Relaxed structures from a DFT study of Ir on Ge's site in Ge (Fd-3m)

They can include metastable forms and reference structures, such as a clean host or a free molecule. Learned potentials proposed many of the starting structures, and made any amorphous part.

A periodic cell (Ge215Ir, net moment 1 μB), relaxed in HSE06:
216
Lattice="-16.9712 0.0001 0 -0.0001 16.9732 0 0 0 -16.9735" pbc="T T T"
Ge -16.307 11.98 -16.389
Ge -16.265 0.707 -16.27
Ge -10.608 0.706 -16.267
Ge -4.948 0.706 -16.267
Ge -13.439 3.541 -16.267
Ge -7.786 3.529 -16.263
Ge -2.122 3.537 -16.266
Ge -4.968 6.347 -16.254
Ge -16.273 6.376 -16.264
Ge -10.609 6.367 -16.267
Ge -13.436 9.194 -16.267
Ge -7.778 9.193 -16.266
Ge -10.607 12.022 -16.27
Ge -4.94 12.014 -16.264
Ge -7.775 14.848 -16.267
Ge -13.431 14.856 -16.269
Ge -2.121 14.851 -16.267
Ge -2.143 9.176 -16.242
Ge -12.025 2.122 -14.855
Ge -6.367 2.116 -14.852
Ge -0.707 2.122 -14.853
Ge -9.199 4.947 -14.852
Ge -14.854 4.957 -14.855
Ge -12.022 7.779 -14.852
Ge -14.884 10.604 -14.89
Ge -9.193 10.608 -14.853
Ge -12.024 13.436 -14.858
Ge -6.359 13.434 -14.855
Ge -0.712 13.403 -14.89
Ge -14.852 16.263 -14.858
Ge -9.193 16.263 -14.855
Ge -3.536 16.265 -14.852
Ge -3.541 4.942 -14.846
Ge -6.373 7.774 -14.846
Ge -0.723 7.76 -14.832
Ge -3.557 10.593 -14.83
Ge -13.456 12.022 -13.461
Ge -16.265 14.831 -13.461
Ge -13.439 0.706 -13.44
Ge -7.781 0.702 -13.437
Ge -2.12 0.706 -13.439
Ge -16.266 3.539 -13.44
Ge -10.612 3.534 -13.437
Ge -4.954 3.528 -13.433
Ge -2.133 6.346 -13.418
Ge -13.438 6.367 -13.439
Ge -7.787 6.361 -13.433
Ge -16.273 9.191 -13.447
Ge -10.609 9.195 -13.439
Ge -4.97 9.182 -13.417
Ge -7.776 12.021 -13.439
Ge -2.124 12.014 -13.447
Ge -10.609 14.849 -13.44
Ge -4.948 14.849 -13.439
Ge -14.851 2.123 -12.027
Ge -9.194 2.121 -12.024
Ge -3.536 2.116 -12.02
Ge -6.367 4.948 -12.021
Ge -0.708 4.94 -12.013
Ge -12.025 4.951 -12.023
Ge -14.853 7.782 -12.028
Ge -9.199 7.779 -12.02
Ge -3.542 7.774 -12.014
Ge -12.034 10.608 -12.037
Ge -6.375 10.607 -12.012
Ge -0.709 10.606 -12.028
Ge -14.853 13.434 -12.03
Ge -9.192 13.436 -12.027
Ge -3.533 13.434 -12.028
Ge -12.021 16.266 -12.027
Ge -6.364 16.262 -12.023
Ge -0.708 16.253 -12.037
Ge -16.265 0.704 -10.618
Ge -10.608 0.707 -10.609
Ge -4.951 0.703 -10.606
Ge -13.439 3.536 -10.609
Ge -7.78 3.534 -10.607
Ge -2.124 3.529 -10.601
Ge -16.266 6.367 -10.611
Ge -10.612 6.364 -10.606
Ge -4.954 6.361 -10.6
Ge -13.439 9.195 -10.612
Ge -7.786 9.191 -10.601
Ge -2.122 9.193 -10.609
Ge -16.266 12.021 -10.612
Ge -10.611 12.022 -10.618
Ge -4.948 12.021 -10.611
Ge -7.779 14.848 -10.609
Ge -2.121 14.848 -10.612
Ge -13.436 14.852 -10.616
Ge -12.021 2.123 -9.196
Ge -6.363 2.121 -9.193
Ge -0.706 2.119 -9.191
Ge -3.536 4.947 -9.188
Ge -14.851 4.955 -9.195
Ge -9.194 4.951 -9.193
Ge -12.024 7.783 -9.194
Ge -6.367 7.779 -9.188
Ge -0.707 7.781 -9.194
Ge -14.85 10.61 -9.196
Ge -9.195 10.61 -9.191
Ge -3.534 10.608 -9.194
Ge -12.019 13.439 -9.201
Ge -6.36 13.436 -9.195
Ge -0.706 13.437 -9.196
Ge -14.849 16.269 -9.201
Ge -9.191 16.266 -9.196
Ge -3.533 16.263 -9.194
Ge -13.435 0.71 -7.782
Ge -7.777 0.707 -7.779
Ge -2.121 0.707 -7.779
Ge -16.265 3.545 -7.776
Ge -10.608 3.537 -7.779
Ge -4.951 3.534 -7.774
Ge -13.438 6.368 -7.778
Ge -7.781 6.364 -7.774
Ge -2.12 6.367 -7.778
Ge -16.265 9.197 -7.78
Ge -10.607 9.195 -7.779
Ge -4.948 9.195 -7.778
Ge -13.432 12.025 -7.787
Ge -7.77 12.022 -7.776
Ge -2.118 12.022 -7.78
Ge -4.947 14.849 -7.778
Ge -16.262 14.856 -7.787
Ge -10.604 14.852 -7.782
Ge -14.848 2.129 -6.367
Ge -9.191 2.123 -6.365
Ge -3.532 2.122 -6.362
Ge -12.021 4.955 -6.365
Ge -6.364 4.951 -6.361
Ge -0.708 4.965 -6.352
Ge -14.851 7.785 -6.363
Ge -9.193 7.783 -6.362
Ge -3.536 7.779 -6.364
Ge -12.017 10.615 -6.369
Ge -6.35 10.608 -6.352
Ge -0.704 10.612 -6.362
Ge -14.842 13.445 -6.377
Ge -9.186 13.439 -6.367
Ge -3.53 13.436 -6.363
Ge -12.018 16.269 -6.368
Ge -6.36 16.267 -6.365
Ge -0.701 16.27 -6.369
Ge -16.262 0.714 -4.954
Ge -10.604 0.71 -4.951
Ge -13.436 3.544 -4.95
Ge -13.429 9.197 -4.957
Ge -2.121 9.194 -4.95
Ge -16.252 12.035 -4.962
Ge -10.6 12.025 -4.954
Ge -13.432 14.856 -4.955
Ge -7.771 14.852 -4.95
Ge -2.119 14.857 -4.956
Ge -4.947 0.706 -4.947
Ge -7.778 3.536 -4.947
Ge -2.12 3.541 -4.947
Ge -16.264 6.388 -4.93
Ge -10.608 6.368 -4.948
Ge -4.948 6.367 -4.948
Ge -7.774 9.195 -4.947
Ge -4.927 12.023 -4.93
Ge -12.019 2.129 -3.537
Ge -6.36 2.123 -3.534
Ge -0.706 2.124 -3.535
Ge -14.853 4.958 -3.533
Ge -9.191 4.955 -3.535
Ge -3.532 4.957 -3.532
Ge -12.024 7.785 -3.535
Ge -6.358 7.782 -3.532
Ge -0.711 7.819 -3.502
Ge -14.837 10.627 -3.549
Ge -9.19 10.61 -3.536
Ge -3.497 10.604 -3.503
Ge -12.009 13.445 -3.544
Ge -6.357 13.434 -3.533
Ge -0.689 13.448 -3.547
Ge -14.842 16.278 -3.544
Ge -9.186 16.269 -3.537
Ge -3.53 16.263 -3.535
Ge -13.432 0.714 -2.124
Ge -7.769 0.703 -2.121
Ge -2.118 0.707 -2.121
Ge -16.266 3.541 -2.12
Ge -10.611 3.545 -2.121
Ge -4.948 3.539 -2.119
Ge -13.456 6.389 -2.121
Ge -7.776 6.367 -2.119
Ge -2.123 6.376 -2.113
Ge -10.607 9.197 -2.121
Ge -4.94 9.192 -2.113
Ge -16.303 9.318 -2.083
Ge -13.425 12.035 -2.134
Ge -7.774 12.021 -2.119
Ge -1.998 11.981 -2.081
Ge -4.927 14.831 -2.121
Ge -16.253 14.862 -2.133
Ge -10.6 14.855 -2.124
Ge -14.85 2.124 -0.709
Ge -9.195 2.119 -0.709
Ge -3.534 2.122 -0.707
Ge -6.374 4.941 -0.706
Ge -12.034 4.965 -0.707
Ge -0.709 4.956 -0.705
Ge -14.884 7.819 -0.704
Ge -9.193 7.781 -0.707
Ge -3.554 7.762 -0.691
Ir -0.766 10.548 -0.651
Ge -12.025 10.612 -0.711
Ge -6.359 10.606 -0.705
Ge -14.84 13.447 -0.725
Ge -9.19 13.437 -0.709
Ge -3.497 13.402 -0.703
Ge -12.018 16.269 -0.714
Ge -6.35 16.253 -0.707
Ge -0.704 16.262 -0.711

A periodic cell (Ge215Ir, charge +1), relaxed in HSE06:
216
Lattice="-16.9712 0.0001 0 -0.0001 16.9732 0 0 0 -16.9735" pbc="T T T"
Ge -16.265 0.709 -16.267
Ge -10.61 0.704 -16.266
Ge -4.95 0.708 -16.267
Ge -13.436 3.535 -16.267
Ge -7.775 3.54 -16.266
Ge -2.121 3.535 -16.267
Ge -16.262 6.358 -16.264
Ge -10.606 6.365 -16.267
Ge -4.943 6.372 -16.259
Ge -13.428 9.192 -16.265
Ge -7.78 9.195 -16.267
Ge -2.083 9.232 -16.304
Ge -16.301 11.986 -16.303
Ge -10.605 12.022 -16.267
Ge -4.958 12.024 -16.264
Ge -13.442 14.846 -16.259
Ge -7.779 14.851 -16.267
Ge -2.123 14.859 -16.265
Ge -12.021 2.122 -14.852
Ge -6.364 2.122 -14.852
Ge -0.707 2.122 -14.852
Ge -3.534 4.949 -14.854
Ge -9.193 4.95 -14.852
Ge -6.366 7.781 -14.854
Ge -0.69 7.787 -14.859
Ge -14.857 10.59 -14.859
Ge -9.193 10.608 -14.852
Ge -3.528 10.626 -14.859
Ge -12.02 13.435 -14.854
Ge -0.725 13.43 -14.859
Ge -14.852 16.267 -14.854
Ge -9.193 16.266 -14.852
Ge -14.846 4.946 -14.847
Ge -12.018 7.775 -14.848
Ge -6.369 13.442 -14.847
Ge -3.54 16.27 -14.848
Ge -13.435 0.707 -13.437
Ge -7.779 0.708 -13.437
Ge -2.121 0.708 -13.438
Ge -16.265 3.535 -13.438
Ge -10.606 3.536 -13.437
Ge -4.951 3.536 -13.437
Ge -13.435 6.364 -13.437
Ge -7.779 6.364 -13.437
Ge -2.129 6.372 -13.444
Ge -16.262 9.192 -13.43
Ge -10.606 9.195 -13.438
Ge -4.943 9.187 -13.444
Ge -13.442 12.03 -13.444
Ge -7.78 12.022 -13.438
Ge -2.124 12.024 -13.43
Ge -16.257 14.845 -13.444
Ge -10.607 14.852 -13.437
Ge -4.951 14.852 -13.437
Ge -14.85 2.121 -12.023
Ge -9.193 2.122 -12.023
Ge -3.535 2.122 -12.023
Ge -12.02 4.95 -12.022
Ge -6.365 4.95 -12.023
Ge -0.703 4.956 -12.029
Ge -14.846 7.775 -12.019
Ge -9.193 7.78 -12.023
Ge -3.534 7.781 -12.022
Ge -12.027 10.604 -12.029
Ge -6.358 10.613 -12.029
Ge -0.707 10.608 -12.021
Ge -14.852 13.435 -12.021
Ge -9.193 13.437 -12.023
Ge -3.54 13.442 -12.019
Ge -12.021 16.266 -12.023
Ge -6.365 16.267 -12.022
Ge -0.711 16.26 -12.029
Ge -16.263 0.704 -10.611
Ge -10.607 0.708 -10.608
Ge -4.95 0.708 -10.608
Ge -13.436 3.536 -10.608
Ge -7.779 3.536 -10.608
Ge -2.122 3.54 -10.612
Ge -16.265 6.365 -10.607
Ge -10.606 6.365 -10.608
Ge -4.951 6.364 -10.609
Ge -13.436 9.195 -10.608
Ge -7.775 9.193 -10.612
Ge -2.121 9.195 -10.607
Ge -16.265 12.022 -10.607
Ge -10.61 12.023 -10.611
Ge -4.95 12.022 -10.607
Ge -13.435 14.852 -10.609
Ge -7.779 14.852 -10.608
Ge -2.12 14.851 -10.608
Ge -12.021 2.122 -9.194
Ge -6.364 2.122 -9.194
Ge -0.707 2.122 -9.194
Ge -14.85 4.95 -9.194
Ge -9.193 4.95 -9.194
Ge -3.535 4.95 -9.194
Ge -12.021 7.78 -9.194
Ge -6.365 7.78 -9.194
Ge -0.707 7.78 -9.194
Ge -14.85 10.608 -9.194
Ge -9.193 10.609 -9.194
Ge -3.536 10.608 -9.194
Ge -12.021 13.437 -9.194
Ge -6.365 13.437 -9.194
Ge -0.707 13.437 -9.194
Ge -14.85 16.266 -9.194
Ge -9.193 16.266 -9.194
Ge -3.535 16.266 -9.194
Ge -13.436 0.708 -7.78
Ge -7.779 0.707 -7.78
Ge -2.122 0.704 -7.777
Ge -16.263 3.539 -7.776
Ge -10.607 3.536 -7.78
Ge -4.95 3.536 -7.78
Ge -13.435 6.364 -7.779
Ge -7.779 6.365 -7.78
Ge -2.121 6.365 -7.781
Ge -16.265 9.195 -7.781
Ge -10.61 9.193 -7.777
Ge -4.95 9.195 -7.781
Ge -13.436 12.022 -7.78
Ge -7.776 12.023 -7.776
Ge -2.121 12.022 -7.781
Ge -16.265 14.851 -7.78
Ge -10.606 14.852 -7.78
Ge -4.951 14.852 -7.779
Ge -14.85 2.122 -6.365
Ge -9.193 2.122 -6.365
Ge -3.535 2.122 -6.365
Ge -6.365 4.95 -6.366
Ge -12.021 4.951 -6.365
Ge -0.711 4.956 -6.36
Ge -14.852 7.782 -6.366
Ge -9.193 7.78 -6.365
Ge -3.54 7.775 -6.369
Ge -12.027 10.613 -6.36
Ge -6.358 10.604 -6.359
Ge -0.707 10.609 -6.367
Ge -14.846 13.442 -6.369
Ge -9.193 13.437 -6.365
Ge -3.534 13.435 -6.366
Ge -12.02 16.267 -6.366
Ge -6.364 16.266 -6.365
Ge -0.703 16.261 -6.36
Ge -16.265 0.708 -4.95
Ge -10.606 0.708 -4.951
Ge -4.95 0.707 -4.951
Ge -13.435 3.536 -4.951
Ge -7.779 3.536 -4.951
Ge -2.12 3.535 -4.95
Ge -10.607 6.364 -4.951
Ge -4.951 6.364 -4.951
Ge -7.779 9.195 -4.95
Ge -2.123 9.192 -4.958
Ge -16.262 12.025 -4.958
Ge -10.606 12.022 -4.95
Ge -13.434 14.853 -4.952
Ge -7.778 14.852 -4.951
Ge -16.257 6.371 -4.944
Ge -13.442 9.187 -4.945
Ge -4.944 12.03 -4.944
Ge -2.128 14.845 -4.944
Ge -12.021 2.122 -3.536
Ge -6.365 2.121 -3.536
Ge -0.707 2.122 -3.536
Ge -14.852 4.949 -3.534
Ge -3.54 4.946 -3.541
Ge -9.193 4.95 -3.536
Ge -12.02 7.782 -3.534
Ge -6.369 7.775 -3.541
Ge -0.725 7.786 -3.529
Ge -14.857 10.626 -3.529
Ge -9.193 10.608 -3.536
Ge -3.529 10.59 -3.529
Ge -12.018 13.441 -3.541
Ge -6.366 13.435 -3.534
Ge -0.69 13.43 -3.529
Ge -14.846 16.27 -3.541
Ge -9.193 16.266 -3.536
Ge -3.534 16.267 -3.534
Ge -13.436 0.708 -2.121
Ge -7.776 0.704 -2.122
Ge -2.121 0.709 -2.121
Ge -16.265 3.534 -2.121
Ge -10.61 3.539 -2.122
Ge -4.95 3.535 -2.121
Ge -13.442 6.371 -2.129
Ge -7.78 6.365 -2.121
Ge -2.124 6.357 -2.123
Ge -16.301 9.231 -2.085
Ge -10.605 9.195 -2.121
Ge -4.958 9.192 -2.124
Ge -13.429 12.025 -2.124
Ge -7.78 12.022 -2.121
Ge -2.085 11.986 -2.085
Ge -4.944 14.845 -2.129
Ge -16.262 14.859 -2.124
Ge -10.606 14.851 -2.121
Ge -14.85 2.122 -0.707
Ge -9.193 2.122 -0.707
Ge -3.536 2.122 -0.707
Ge -0.707 4.949 -0.707
Ge -12.027 4.956 -0.703
Ge -6.358 4.957 -0.712
Ge -14.857 7.786 -0.689
Ge -9.193 7.78 -0.707
Ge -3.528 7.787 -0.725
Ge -12.019 10.609 -0.708
Ge -6.366 10.608 -0.707
Ir -0.707 10.609 -0.708
Ge -14.857 13.43 -0.725
Ge -9.193 13.437 -0.707
Ge -3.529 13.43 -0.689
Ge -12.027 16.261 -0.712
Ge -6.358 16.26 -0.703
Ge -0.707 16.268 -0.708

A periodic cell (Ge215Ir, charge -1), relaxed in HSE06:
216
Lattice="-16.9712 0.0001 0 -0.0001 16.9732 0 0 0 -16.9735" pbc="T T T"
Ge -16.417 11.877 -16.406
Ge -16.264 0.702 -16.272
Ge -10.608 0.688 -16.271
Ge -4.951 0.703 -16.269
Ge -13.425 3.527 -16.263
Ge -7.781 3.534 -16.265
Ge -2.12 3.534 -16.264
Ge -10.607 6.369 -16.265
Ge -4.936 6.371 -16.261
Ge -13.456 9.187 -16.26
Ge -7.765 9.197 -16.269
Ge -10.614 12.015 -16.272
Ge -4.88 12 -16.287
Ge -13.471 14.819 -16.286
Ge -7.76 14.834 -16.271
Ge -2.127 14.843 -16.278
Ge -16.256 6.354 -16.243
Ge -1.933 9.091 -16.158
Ge -12.014 2.107 -14.853
Ge -6.371 2.112 -14.853
Ge -0.705 2.116 -14.853
Ge -9.196 4.949 -14.851
Ge -12.025 7.781 -14.853
Ge -14.915 10.605 -14.898
Ge -9.189 10.606 -14.858
Ge -3.478 10.553 -14.872
Ge -12.041 13.424 -14.863
Ge -6.323 13.412 -14.875
Ge -0.72 13.388 -14.899
Ge -9.188 16.246 -14.86
Ge -14.854 16.252 -14.861
Ge -3.533 16.26 -14.86
Ge -14.838 4.935 -14.848
Ge -3.541 4.936 -14.842
Ge -6.36 7.775 -14.847
Ge -0.693 7.645 -14.717
Ge -13.47 12.002 -13.467
Ge -7.76 12.017 -13.454
Ge -16.271 14.817 -13.47
Ge -10.615 14.837 -13.451
Ge -13.436 0.694 -13.443
Ge -7.785 0.696 -13.441
Ge -2.121 0.7 -13.442
Ge -16.261 3.527 -13.433
Ge -10.608 3.53 -13.436
Ge -4.958 3.523 -13.436
Ge -2.14 6.282 -13.354
Ge -13.432 6.362 -13.434
Ge -7.779 6.363 -13.435
Ge -16.256 9.17 -13.425
Ge -10.607 9.192 -13.442
Ge -4.938 9.188 -13.442
Ge -2.127 12.01 -13.444
Ge -4.944 14.844 -13.444
Ge -14.846 2.111 -12.026
Ge -9.192 2.117 -12.023
Ge -3.535 2.113 -12.023
Ge -12.021 4.947 -12.019
Ge -6.365 4.947 -12.02
Ge -0.7 4.903 -11.976
Ge -14.838 7.775 -12.007
Ge -9.196 7.778 -12.021
Ge -3.542 7.769 -12.008
Ge -12.035 10.605 -12.04
Ge -6.36 10.599 -12.026
Ge -0.706 10.6 -12.028
Ge -14.853 13.427 -12.035
Ge -9.188 13.428 -12.042
Ge -3.534 13.428 -12.027
Ge -0.707 16.245 -12.042
Ge -12.018 16.258 -12.03
Ge -6.365 16.257 -12.031
Ge -16.265 0.696 -10.619
Ge -10.61 0.704 -10.611
Ge -4.954 0.701 -10.614
Ge -13.439 3.533 -10.606
Ge -7.78 3.534 -10.606
Ge -2.126 3.513 -10.586
Ge -16.261 6.36 -10.599
Ge -10.608 6.364 -10.603
Ge -4.958 6.363 -10.595
Ge -13.425 9.191 -10.599
Ge -7.782 9.192 -10.606
Ge -2.12 9.191 -10.606
Ge -16.264 12.016 -10.612
Ge -10.608 12.017 -10.627
Ge -4.952 12.019 -10.611
Ge -13.436 14.845 -10.62
Ge -7.785 14.847 -10.619
Ge -2.121 14.846 -10.614
Ge -12.022 2.121 -9.193
Ge -6.362 2.121 -9.193
Ge -0.701 2.121 -9.193
Ge -3.535 4.95 -9.186
Ge -14.846 4.953 -9.183
Ge -9.192 4.951 -9.189
Ge -12.014 7.781 -9.179
Ge -6.372 7.78 -9.184
Ge -0.705 7.78 -9.189
Ge -14.846 10.608 -9.193
Ge -9.201 10.608 -9.193
Ge -3.536 10.608 -9.193
Ge -12.014 13.435 -9.207
Ge -6.372 13.435 -9.203
Ge -0.705 13.435 -9.198
Ge -14.846 16.263 -9.203
Ge -9.192 16.265 -9.198
Ge -3.536 16.266 -9.201
Ge -13.439 0.709 -7.781
Ge -7.779 0.708 -7.781
Ge -2.126 0.729 -7.801
Ge -16.265 3.546 -7.768
Ge -10.61 3.538 -7.776
Ge -4.954 3.541 -7.773
Ge -13.436 6.371 -7.766
Ge -7.785 6.369 -7.768
Ge -2.121 6.37 -7.773
Ge -16.264 9.199 -7.774
Ge -10.608 9.198 -7.76
Ge -4.952 9.196 -7.776
Ge -13.425 12.025 -7.788
Ge -7.782 12.023 -7.781
Ge -2.12 12.024 -7.78
Ge -16.261 14.855 -7.788
Ge -10.608 14.851 -7.784
Ge -4.958 14.852 -7.791
Ge -14.846 2.131 -6.361
Ge -9.192 2.125 -6.364
Ge -3.535 2.129 -6.364
Ge -12.018 4.958 -6.356
Ge -6.365 4.958 -6.356
Ge -14.853 7.789 -6.352
Ge -3.533 7.787 -6.36
Ge -6.36 10.616 -6.361
Ge -0.706 10.616 -6.359
Ge -14.838 13.44 -6.38
Ge -9.196 13.437 -6.365
Ge -3.542 13.446 -6.378
Ge -12.021 16.268 -6.367
Ge -6.365 16.268 -6.367
Ge -0.7 16.312 -6.411
Ge -0.707 4.97 -6.344
Ge -9.187 7.788 -6.345
Ge -12.035 10.61 -6.347
Ge -16.261 0.715 -4.954
Ge -10.608 0.712 -4.95
Ge -4.958 0.719 -4.951
Ge -16.256 12.045 -4.962
Ge -13.432 14.854 -4.953
Ge -7.78 14.853 -4.951
Ge -2.14 14.933 -5.033
Ge -13.436 3.548 -4.943
Ge -7.785 3.546 -4.945
Ge -2.121 3.542 -4.944
Ge -16.271 6.399 -4.916
Ge -10.615 6.378 -4.936
Ge -4.944 6.371 -4.943
Ge -13.469 9.213 -4.92
Ge -7.76 9.199 -4.933
Ge -2.127 9.206 -4.943
Ge -10.607 12.023 -4.945
Ge -4.938 12.027 -4.945
Ge -0.693 13.57 -3.67
Ge -12.014 2.135 -3.533
Ge -6.371 2.131 -3.534
Ge -0.705 2.125 -3.534
Ge -14.853 4.963 -3.525
Ge -9.187 4.969 -3.526
Ge -3.533 4.956 -3.527
Ge -12.04 7.791 -3.523
Ge -6.322 7.803 -3.511
Ge -0.719 7.828 -3.487
Ge -14.914 10.61 -3.489
Ge -9.189 10.609 -3.528
Ge -3.479 10.663 -3.515
Ge -12.026 13.434 -3.533
Ge -6.36 13.44 -3.539
Ge -14.838 16.28 -3.539
Ge -9.196 16.266 -3.536
Ge -3.541 16.279 -3.545
Ge -1.934 12.124 -2.229
Ge -13.425 0.715 -2.123
Ge -7.781 0.708 -2.122
Ge -2.12 0.708 -2.123
Ge -16.264 3.54 -2.115
Ge -4.951 3.539 -2.118
Ge -10.608 3.555 -2.116
Ge -13.47 6.396 -2.101
Ge -7.76 6.381 -2.116
Ge -2.127 6.373 -2.108
Ge -10.614 9.2 -2.114
Ge -4.88 9.215 -2.099
Ge -13.456 12.028 -2.127
Ge -7.765 12.019 -2.118
Ge -10.607 14.846 -2.122
Ge -4.937 14.844 -2.126
Ge -16.256 14.861 -2.143
Ge -16.415 9.338 -1.98
Ge -3.476 13.412 -0.762
Ge -14.846 2.121 -0.707
Ge -9.201 2.121 -0.707
Ge -3.536 2.121 -0.707
Ge -12.036 4.968 -0.704
Ge -6.358 4.955 -0.698
Ge -0.705 4.956 -0.698
Ge -14.916 7.828 -0.704
Ge -9.189 7.786 -0.705
Ge -3.476 7.804 -0.651
Ge -12.044 10.608 -0.707
Ge -6.336 10.608 -0.707
Ir -0.968 10.607 -0.707
Ge -14.917 13.387 -0.709
Ge -9.189 13.429 -0.708
Ge -12.036 16.248 -0.709
Ge -6.359 16.261 -0.715
Ge -0.706 16.259 -0.715
